Relaxed structures: P4/mbm Nb3B2(110) on Fm-3m Ag(111)

3 cells of Nb3B2(110) on 12 of Ag(111), with [1-10] along [01-1]; the film is strained by +1.4% and −1.1% in the plane and +0.1% along its normal. The learned potential PET-MAD placed the film on the substrate, for up to three pairs of terminations. DFT then relaxed up to 6 Å on each side of the interface, with the rest of the substrate held and the rest of the film rigid, and the same atoms of each slab alone.

The strained slab of P4/mbm Nb3B2(110) alone (36 B and 54 Nb atoms), relaxed in r2SCAN+rVV10:
90
Lattice="-4.3303 -7.5003 0 8.6606 -5.0002 0 0 0 25.6" pbc="T T F"
Nb 3.544 -10.393 6.762
Nb 0.657 -8.726 6.762
Nb -2.23 -7.059 6.762
Nb 6.045 -9.393 7.117
Nb 3.159 -7.726 7.117
Nb 0.272 -6.059 7.117
Nb 8.259 -5.559 7.116
Nb 5.372 -3.892 7.116
Nb 2.485 -2.225 7.116
Nb 5.709 -6.643 7.916
Nb 2.822 -4.976 7.916
Nb -0.065 -3.309 7.916
B 4.987 -11.226 8.476
B 2.1 -9.559 8.476
B -0.787 -7.893 8.476
B 6.687 -8.282 9.346
B 7.617 -6.67 9.346
B 3.8 -6.615 9.346
B 4.731 -5.003 9.346
B 0.913 -4.949 9.346
B 1.844 -3.336 9.346
Nb 4.316 -9.055 9.386
Nb 1.429 -7.388 9.386
Nb -1.458 -5.721 9.386
Nb 7.101 -4.23 9.386
Nb 4.215 -2.563 9.386
Nb 1.328 -0.897 9.386
B 4.987 -11.226 10.327
B 2.1 -9.559 10.327
B -0.787 -7.893 10.327
Nb 5.709 -6.642 10.955
Nb 2.822 -4.976 10.955
Nb -0.065 -3.309 10.955
Nb 6.076 -9.34 11.571
Nb 3.189 -7.673 11.571
Nb 0.302 -6.006 11.571
Nb 8.228 -5.612 11.571
Nb 5.341 -3.945 11.571
Nb 2.454 -2.278 11.571
Nb 3.543 -10.393 12.2
Nb 0.657 -8.726 12.2
Nb -2.23 -7.059 12.2
B 7.152 -7.475 12.839
B 4.266 -5.808 12.839
B 1.379 -4.141 12.839
B 4.529 -12.012 13.764
B 5.446 -10.439 13.764
B 1.642 -10.345 13.764
B 2.559 -8.772 13.764
B -1.245 -8.679 13.764
Nb 4.936 -7.981 13.765
B -0.328 -7.105 13.764
Nb 2.049 -6.314 13.765
Nb 6.48 -5.307 13.764
Nb -0.838 -4.647 13.765
Nb 3.593 -3.64 13.764
Nb 0.707 -1.973 13.764
B 7.151 -7.476 14.671
B 4.264 -5.809 14.671
B 1.377 -4.142 14.671
Nb 3.544 -10.393 15.336
Nb 0.657 -8.727 15.336
Nb -2.23 -7.06 15.336
Nb 6.061 -9.369 15.97
Nb 3.174 -7.702 15.97
Nb 0.287 -6.035 15.97
Nb 8.244 -5.585 15.971
Nb 5.357 -3.919 15.971
Nb 2.47 -2.252 15.971
Nb 5.71 -6.644 16.587
Nb 2.823 -4.978 16.587
Nb -0.064 -3.311 16.587
B 4.987 -11.226 17.119
B 2.1 -9.559 17.119
B -0.787 -7.892 17.119
B 6.721 -8.225 17.966
B 7.587 -6.726 17.969
B 3.834 -6.558 17.966
B 4.7 -5.059 17.969
B 0.947 -4.891 17.966
B 1.813 -3.392 17.969
Nb 4.29 -9.102 18.191
Nb 1.403 -7.435 18.191
Nb -1.484 -5.769 18.191
Nb 7.127 -4.188 18.188
Nb 4.24 -2.521 18.188
Nb 1.353 -0.855 18.188
B 4.989 -11.228 18.816
B 2.102 -9.561 18.816
B -0.785 -7.894 18.816

The interface (60 Ag, 36 B and 54 Nb atoms), relaxed in r2SCAN+rVV10:
150
Lattice="-4.3303 -7.5003 0 8.6606 -5.0002 0 0 0 38.4" pbc="T T F"
Ag 4.332 -10.835 7.606
Ag 0.001 -8.335 7.606
Ag 2.888 -8.335 7.606
Ag 5.775 -8.335 7.606
Ag -1.442 -5.835 7.606
Ag 1.445 -5.835 7.606
Ag 4.332 -5.835 7.606
Ag 7.218 -5.835 7.606
Ag 0.001 -3.334 7.606
Ag 2.888 -3.334 7.606
Ag 5.775 -3.334 7.606
Ag 1.445 -0.834 7.606
Ag 2.888 -10.004 9.965
Ag -1.442 -7.504 9.965
Ag 1.445 -7.504 9.965
Ag 4.331 -7.504 9.965
Ag -2.886 -5.004 9.965
Ag 0.001 -5.004 9.965
Ag 2.888 -5.004 9.965
Ag 5.775 -5.004 9.965
Ag -1.442 -2.504 9.965
Ag 1.445 -2.504 9.965
Ag 4.331 -2.504 9.965
Ag 0.001 -0.004 9.965
Ag 1.443 -9.167 12.315
Ag 4.33 -9.167 12.315
Ag -2.887 -6.667 12.315
Ag 0 -6.667 12.315
Ag 2.887 -6.667 12.315
Ag 5.774 -6.667 12.315
Ag -1.443 -4.167 12.315
Ag 1.443 -4.167 12.315
Ag 4.33 -4.167 12.315
Ag 7.217 -4.167 12.315
Ag 0 -1.667 12.315
Ag 2.887 -1.667 12.315
Ag 1.525 -10.851 14.61
Ag 4.422 -10.861 14.627
Ag -0.031 -8.361 14.552
Ag 2.934 -8.311 14.633
Ag -1.383 -5.792 14.626
Ag 2.752 -3.401 14.611
Ag 5.756 -8.236 14.723
Ag 1.468 -5.889 14.693
Ag 4.324 -5.744 14.742
Ag 1.413 -0.883 14.689
Ag 7.208 -5.833 14.789
Ag -0.056 -3.333 14.851
Ag 4.243 -2.662 16.694
Ag 3.056 -10.027 16.859
Ag 1.314 -7.811 16.896
Ag -1.471 -7.416 16.858
Ag -2.724 -4.848 16.916
Ag 4.083 -7.224 17.1
Ag 0.431 -5.099 17.127
Ag 0.005 -0.074 17.099
Ag 5.787 -4.936 17.205
Ag 1.519 -2.5 17.222
Ag -1.438 -2.491 17.356
Ag 3.093 -4.743 18.093
B -3.376 -5.967 18.737
B 2.415 -9.178 18.781
B -0.395 -7.558 18.775
Nb 3.106 -11.378 19.485
Nb 0.253 -9.686 19.474
Nb 4.635 -8.787 19.453
Nb -2.647 -8.054 19.489
Nb 1.767 -7.058 19.539
B 4.206 -6.274 19.539
Nb -1.168 -5.441 19.462
B 1.218 -4.552 19.539
B -0.752 -1.415 19.532
B 5.065 -4.761 19.554
B 2.103 -3.053 19.555
B -1.612 -2.906 19.61
B 2.443 -9.229 20.49
B -0.451 -7.56 20.486
B -3.351 -5.917 20.464
Nb 6.035 -6.321 21.03
Nb 0.266 -2.991 21.029
Nb 3.154 -4.652 21.052
Nb -2.269 -4.045 21.648
Nb 5.674 -3.6 21.641
Nb 2.807 -1.944 21.64
Nb -0.095 -0.278 21.643
Nb 3.523 -7.371 21.654
Nb 0.616 -5.694 21.654
Nb 3.874 -10.076 22.287
Nb 0.991 -8.401 22.29
Nb -1.901 -6.743 22.287
B 4.595 -5.484 22.931
B 1.714 -3.821 22.931
B -1.178 -2.157 22.935
Nb 1.037 -1.654 23.85
B 1.973 -10.034 23.851
B -0.915 -8.368 23.851
B 2.891 -8.444 23.853
Nb 5.268 -7.658 23.852
B 0.003 -6.777 23.853
B -3.803 -6.704 23.851
Nb 2.383 -5.989 23.854
B -2.884 -5.113 23.852
Nb 6.811 -4.987 23.85
Nb -0.505 -4.325 23.852
Nb 3.926 -3.316 23.852
B 4.597 -5.488 24.783
B 1.71 -3.821 24.783
B -1.177 -2.155 24.783
Nb 3.875 -10.072 25.422
Nb 0.988 -8.405 25.422
Nb -1.899 -6.738 25.422
Nb 3.516 -7.36 26.037
Nb 0.629 -5.694 26.037
Nb -2.257 -4.027 26.037
Nb 5.678 -3.617 26.037
Nb 2.791 -1.951 26.037
Nb -0.096 -0.284 26.037
Nb 6.041 -6.322 26.656
Nb 3.154 -4.655 26.656
Nb 0.267 -2.988 26.656
B 2.432 -9.238 27.282
B -0.455 -7.571 27.282
B -3.341 -5.904 27.282
Nb 3.106 -11.409 28.203
Nb 0.219 -9.742 28.203
Nb 4.648 -8.736 28.2
Nb -2.668 -8.075 28.203
Nb 1.761 -7.07 28.2
Nb -1.126 -5.403 28.2
B 4.133 -6.293 28.252
B 5.061 -4.686 28.25
B 1.246 -4.626 28.252
B -1.641 -2.959 28.252
B 2.174 -3.019 28.25
B -0.712 -1.352 28.25
B 2.433 -9.239 29.127
B -0.454 -7.572 29.127
B -3.341 -5.905 29.127
Nb 6.041 -6.322 29.674
Nb 3.154 -4.655 29.674
Nb 0.267 -2.988 29.674
Nb 3.507 -7.376 30.491
Nb 0.62 -5.71 30.491
Nb -2.267 -4.043 30.491
Nb 5.693 -3.593 30.492
Nb 2.806 -1.926 30.492
Nb -0.081 -0.26 30.492
Nb 3.879 -10.071 30.838
Nb 0.992 -8.404 30.838
Nb -1.895 -6.737 30.838

The strained slab of P4/mbm Nb3B2(110) alone (36 B and 54 Nb atoms), relaxed in r2SCAN+rVV10:
90
Lattice="-4.3303 -7.5003 0 8.6606 -5.0002 0 0 0 25.6" pbc="T T F"
B 2.435 -9.25 6.753
B -0.452 -7.583 6.753
B -3.339 -5.917 6.753
Nb 3.139 -11.363 7.43
Nb 0.253 -9.696 7.43
Nb 4.617 -8.804 7.43
Nb -2.634 -8.03 7.43
Nb 1.73 -7.137 7.43
Nb -1.157 -5.47 7.43
B 4.172 -6.241 7.629
B 5.028 -4.759 7.628
B 1.285 -4.574 7.629
B 2.141 -3.093 7.628
B -1.602 -2.907 7.629
B -0.746 -1.426 7.628
B 2.435 -9.25 8.486
B -0.452 -7.583 8.486
B -3.339 -5.917 8.486
Nb 6.043 -6.334 8.967
Nb 3.156 -4.667 8.967
Nb 0.27 -3 8.967
Nb 3.512 -7.384 9.623
Nb 0.625 -5.717 9.623
Nb -2.262 -4.051 9.623
Nb 5.688 -3.616 9.622
Nb 2.801 -1.949 9.622
Nb -0.086 -0.282 9.622
Nb 3.878 -10.084 10.266
Nb 0.991 -8.417 10.266
Nb -1.896 -6.75 10.266
B 4.6 -5.5 10.927
B 1.713 -3.833 10.927
B -1.174 -2.167 10.927
B 1.975 -10.046 11.827
B 2.894 -8.454 11.827
B -0.912 -8.38 11.827
Nb 5.27 -7.673 11.821
B 0.007 -6.787 11.827
B -3.799 -6.713 11.827
Nb 2.383 -6.006 11.821
B -2.88 -5.121 11.827
Nb 6.816 -4.994 11.821
Nb -0.504 -4.339 11.821
Nb 3.93 -3.328 11.821
Nb 1.043 -1.661 11.821
B 4.6 -5.5 12.758
B 1.713 -3.833 12.758
B -1.174 -2.166 12.758
Nb 3.878 -10.083 13.397
Nb 0.991 -8.417 13.397
Nb -1.896 -6.75 13.397
Nb 3.519 -7.372 14.012
Nb 0.633 -5.705 14.012
Nb -2.254 -4.038 14.012
Nb 5.681 -3.629 14.012
Nb 2.794 -1.962 14.012
Nb -0.093 -0.296 14.012
Nb 6.044 -6.333 14.631
Nb 3.157 -4.667 14.631
Nb 0.27 -3 14.631
B 2.435 -9.25 15.257
B -0.452 -7.583 15.257
B -3.338 -5.916 15.257
Nb 3.109 -11.42 16.177
Nb 0.222 -9.753 16.177
Nb 4.651 -8.748 16.175
Nb -2.665 -8.087 16.177
Nb 1.764 -7.081 16.175
B 4.136 -6.304 16.227
Nb -1.123 -5.415 16.175
B 5.064 -4.697 16.225
B 1.249 -4.637 16.227
B -1.637 -2.971 16.227
B 2.177 -3.03 16.225
B -0.709 -1.364 16.225
B 2.436 -9.25 17.102
B -0.451 -7.584 17.102
B -3.338 -5.917 17.102
Nb 6.044 -6.333 17.648
Nb 3.157 -4.667 17.648
Nb 0.27 -3 17.648
Nb 3.51 -7.388 18.465
Nb 0.623 -5.721 18.465
Nb -2.264 -4.054 18.465
Nb 5.696 -3.605 18.467
Nb 2.809 -1.938 18.467
Nb -0.077 -0.271 18.467
Nb 3.882 -10.083 18.813
Nb 0.995 -8.416 18.813
Nb -1.891 -6.749 18.813

The interface (60 Ag, 36 B and 54 Nb atoms), relaxed in r2SCAN+rVV10:
150
Lattice="-4.3303 -7.5003 0 8.6606 -5.0002 0 0 0 38.4" pbc="T T F"
Ag 4.332 -10.835 7.09
Ag 0.001 -8.335 7.09
Ag 2.888 -8.335 7.09
Ag 5.775 -8.335 7.09
Ag -1.442 -5.835 7.09
Ag 1.445 -5.835 7.09
Ag 4.332 -5.835 7.09
Ag 7.218 -5.835 7.09
Ag 0.001 -3.334 7.09
Ag 2.888 -3.334 7.09
Ag 5.775 -3.334 7.09
Ag 1.445 -0.834 7.09
Ag 2.888 -10.004 9.449
Ag -1.442 -7.504 9.449
Ag 1.445 -7.504 9.449
Ag 4.331 -7.504 9.449
Ag -2.886 -5.004 9.449
Ag 0.001 -5.004 9.449
Ag 2.888 -5.004 9.449
Ag 5.775 -5.004 9.449
Ag -1.442 -2.504 9.449
Ag 1.445 -2.504 9.449
Ag 4.331 -2.504 9.449
Ag 0.001 -0.004 9.449
Ag 1.443 -9.167 11.799
Ag 4.33 -9.167 11.799
Ag -2.887 -6.667 11.799
Ag 0 -6.667 11.799
Ag 2.887 -6.667 11.799
Ag 5.774 -6.667 11.799
Ag -1.443 -4.167 11.799
Ag 1.443 -4.167 11.799
Ag 4.33 -4.167 11.799
Ag 7.217 -4.167 11.799
Ag 0 -1.667 11.799
Ag 2.887 -1.667 11.799
Ag 1.373 -10.769 14.079
Ag 5.711 -8.506 14.098
Ag 2.842 -8.386 14.112
Ag 1.497 -5.902 14.091
Ag 4.496 -5.936 14.093
Ag 7.309 -5.692 14.08
Ag -0.08 -8.364 14.232
Ag -2.899 -8.23 14.162
Ag -1.429 -5.862 14.191
Ag 2.879 -3.395 14.222
Ag -0.051 -3.28 14.172
Ag 4.234 -10.818 14.934
Ag 6.671 -7.116 16.246
Ag 3.214 -5.359 16.33
Ag 0.29 -5.014 16.369
Ag 1.475 -2.31 16.397
Ag 4.097 -8.127 16.546
Ag 6.275 -4.359 16.451
Ag 1.368 -7.724 16.568
Ag -2.456 -4.967 16.738
Ag -1.359 -7.494 16.798
Ag 4.263 -2.474 17.634
Ag -4.066 -7.328 17.686
Ag 2.795 -9.937 18.199
Nb 5.088 -5.956 18.432
Nb -0.541 -2.771 18.416
Nb 2.06 -4.199 18.465
Nb 5.449 -8.67 19.115
Nb 2.578 -7 19.072
Nb -0.387 -5.423 19.131
B 6.134 -4.169 19.766
B 3.222 -2.535 19.795
B 0.323 -0.879 19.78
Nb 4.037 -11.165 20.518
Nb 1.107 -9.474 20.515
B 3.547 -8.625 20.544
Nb -1.768 -7.852 20.471
B 4.456 -7.056 20.523
B 1.552 -5.417 20.521
B -1.321 -3.744 20.535
B 0.664 -6.991 20.551
Nb 6.818 -6.304 20.571
B -2.237 -5.304 20.573
Nb 3.937 -4.637 20.576
Nb 1.028 -2.994 20.624
B 6.178 -4.084 21.528
B 3.285 -2.43 21.541
B 0.394 -0.763 21.529
Nb 5.437 -8.696 22.14
Nb 2.55 -7.028 22.13
Nb -0.339 -5.374 22.146
Nb 2.917 -9.728 22.702
Nb 0.027 -8.064 22.71
Nb -2.854 -6.402 22.709
Nb 5.076 -5.989 22.752
Nb 2.193 -4.331 22.766
Nb -0.705 -2.656 22.765
Nb 7.611 -4.933 23.373
Nb 4.724 -3.266 23.377
Nb 1.841 -1.598 23.378
B 3.993 -7.866 24.016
B 1.108 -6.202 24.018
B -1.782 -4.534 24.019
B 2.295 -10.816 24.937
Nb 4.672 -10.025 24.938
B -0.592 -9.149 24.937
Nb 1.785 -8.358 24.938
B -3.479 -7.483 24.937
Nb 6.216 -7.351 24.937
Nb -1.102 -6.691 24.938
Nb 3.33 -5.684 24.937
B 5.708 -4.889 24.937
Nb 0.443 -4.017 24.937
B 2.821 -3.223 24.937
B -0.065 -1.556 24.937
B 4.001 -7.853 25.864
B 1.115 -6.187 25.864
B -1.772 -4.52 25.864
Nb 7.616 -4.927 26.485
Nb 4.729 -3.26 26.485
Nb 1.842 -1.594 26.485
Nb 5.081 -5.983 27.089
Nb 2.195 -4.317 27.089
Nb -0.692 -2.65 27.089
Nb 2.918 -9.731 27.164
Nb 0.032 -8.064 27.164
Nb -2.855 -6.397 27.164
Nb 5.448 -8.682 27.735
Nb 2.561 -7.016 27.735
Nb -0.326 -5.349 27.735
B 6.179 -4.084 28.313
B 3.292 -2.417 28.313
B 0.405 -0.75 28.313
Nb 6.825 -6.3 29.227
Nb 3.938 -4.633 29.227
Nb 1.052 -2.967 29.227
B 3.554 -8.628 29.299
B 4.464 -7.054 29.298
B 0.668 -6.962 29.299
B 1.578 -5.387 29.298
B -2.219 -5.295 29.299
B -1.309 -3.72 29.298
Nb 4.004 -11.185 29.373
Nb 1.117 -9.518 29.373
Nb -1.77 -7.851 29.373
B 6.118 -4.187 30.041
B 3.231 -2.521 30.041
B 0.344 -0.854 30.041
Nb 5.484 -8.621 30.719
Nb 2.597 -6.955 30.719
Nb -0.289 -5.288 30.719
Nb 5.103 -5.96 31.356
Nb 2.216 -4.294 31.356
Nb -0.671 -2.627 31.356

The strained slab of P4/mbm Nb3B2(110) alone (36 B and 54 Nb atoms), relaxed in r2SCAN+rVV10:
90
Lattice="-4.3303 -7.5003 0 8.6606 -5.0002 0 0 0 25.92" pbc="T T F"
Nb 5.082 -6.026 6.468
Nb 2.196 -4.357 6.468
Nb -0.69 -2.691 6.468
Nb 5.501 -8.631 7.14
Nb 2.615 -6.965 7.14
Nb -0.272 -5.298 7.14
B 6.127 -4.215 7.856
B 3.24 -2.549 7.855
B 0.353 -0.882 7.855
Nb 4.013 -11.21 8.523
Nb 1.126 -9.543 8.523
B 3.561 -8.659 8.536
Nb -1.761 -7.877 8.523
B 0.674 -6.993 8.536
B -2.213 -5.326 8.536
B 4.475 -7.076 8.563
Nb 6.833 -6.324 8.618
B 1.588 -5.41 8.563
Nb 3.947 -4.657 8.618
B -1.299 -3.743 8.563
Nb 1.06 -2.991 8.618
B 6.176 -4.13 9.595
B 3.289 -2.463 9.594
B 0.402 -0.796 9.594
Nb 5.45 -8.72 10.156
Nb 2.563 -7.053 10.156
Nb -0.323 -5.387 10.156
Nb 2.933 -9.747 10.715
Nb 0.046 -8.08 10.715
Nb -2.841 -6.414 10.715
Nb 5.086 -6.017 10.788
Nb 2.199 -4.351 10.788
Nb -0.688 -2.684 10.788
Nb 7.628 -4.948 11.406
Nb 4.741 -3.281 11.406
Nb 1.854 -1.614 11.406
B 4.005 -7.89 12.038
B 1.118 -6.223 12.038
B -1.769 -4.557 12.038
B 2.308 -10.836 12.96
Nb 4.685 -10.044 12.961
B -0.578 -9.169 12.96
Nb 1.798 -8.377 12.961
B -3.465 -7.502 12.96
Nb 6.23 -7.37 12.96
Nb -1.089 -6.711 12.961
Nb 3.343 -5.703 12.96
B 5.722 -4.909 12.96
Nb 0.456 -4.037 12.96
B 2.835 -3.242 12.96
B -0.052 -1.575 12.96
B 4.015 -7.873 13.887
B 1.128 -6.206 13.887
B -1.759 -4.539 13.887
Nb 7.629 -4.947 14.508
Nb 4.742 -3.28 14.508
Nb 1.855 -1.613 14.508
Nb 5.095 -6.003 15.113
Nb 2.208 -4.336 15.113
Nb -0.679 -2.669 15.113
Nb 2.932 -9.75 15.188
Nb 0.045 -8.083 15.188
Nb -2.842 -6.417 15.188
Nb 5.461 -8.702 15.758
Nb 2.575 -7.035 15.758
Nb -0.312 -5.368 15.758
B 6.192 -4.103 16.336
B 3.305 -2.437 16.336
B 0.418 -0.77 16.336
B 3.568 -8.648 17.322
B 4.478 -7.073 17.321
B 0.681 -6.981 17.322
Nb 6.839 -6.319 17.25
B 1.591 -5.406 17.321
B -2.206 -5.314 17.322
Nb 3.952 -4.653 17.25
B -1.296 -3.74 17.321
Nb 1.065 -2.986 17.25
Nb 4.017 -11.204 17.397
Nb 1.13 -9.537 17.397
Nb -1.757 -7.871 17.397
B 6.131 -4.207 18.064
B 3.244 -2.54 18.064
B 0.357 -0.873 18.064
Nb 5.498 -8.641 18.742
Nb 2.611 -6.974 18.742
Nb -0.276 -5.307 18.742
Nb 5.116 -5.98 19.379
Nb 2.229 -4.313 19.379
Nb -0.658 -2.646 19.379
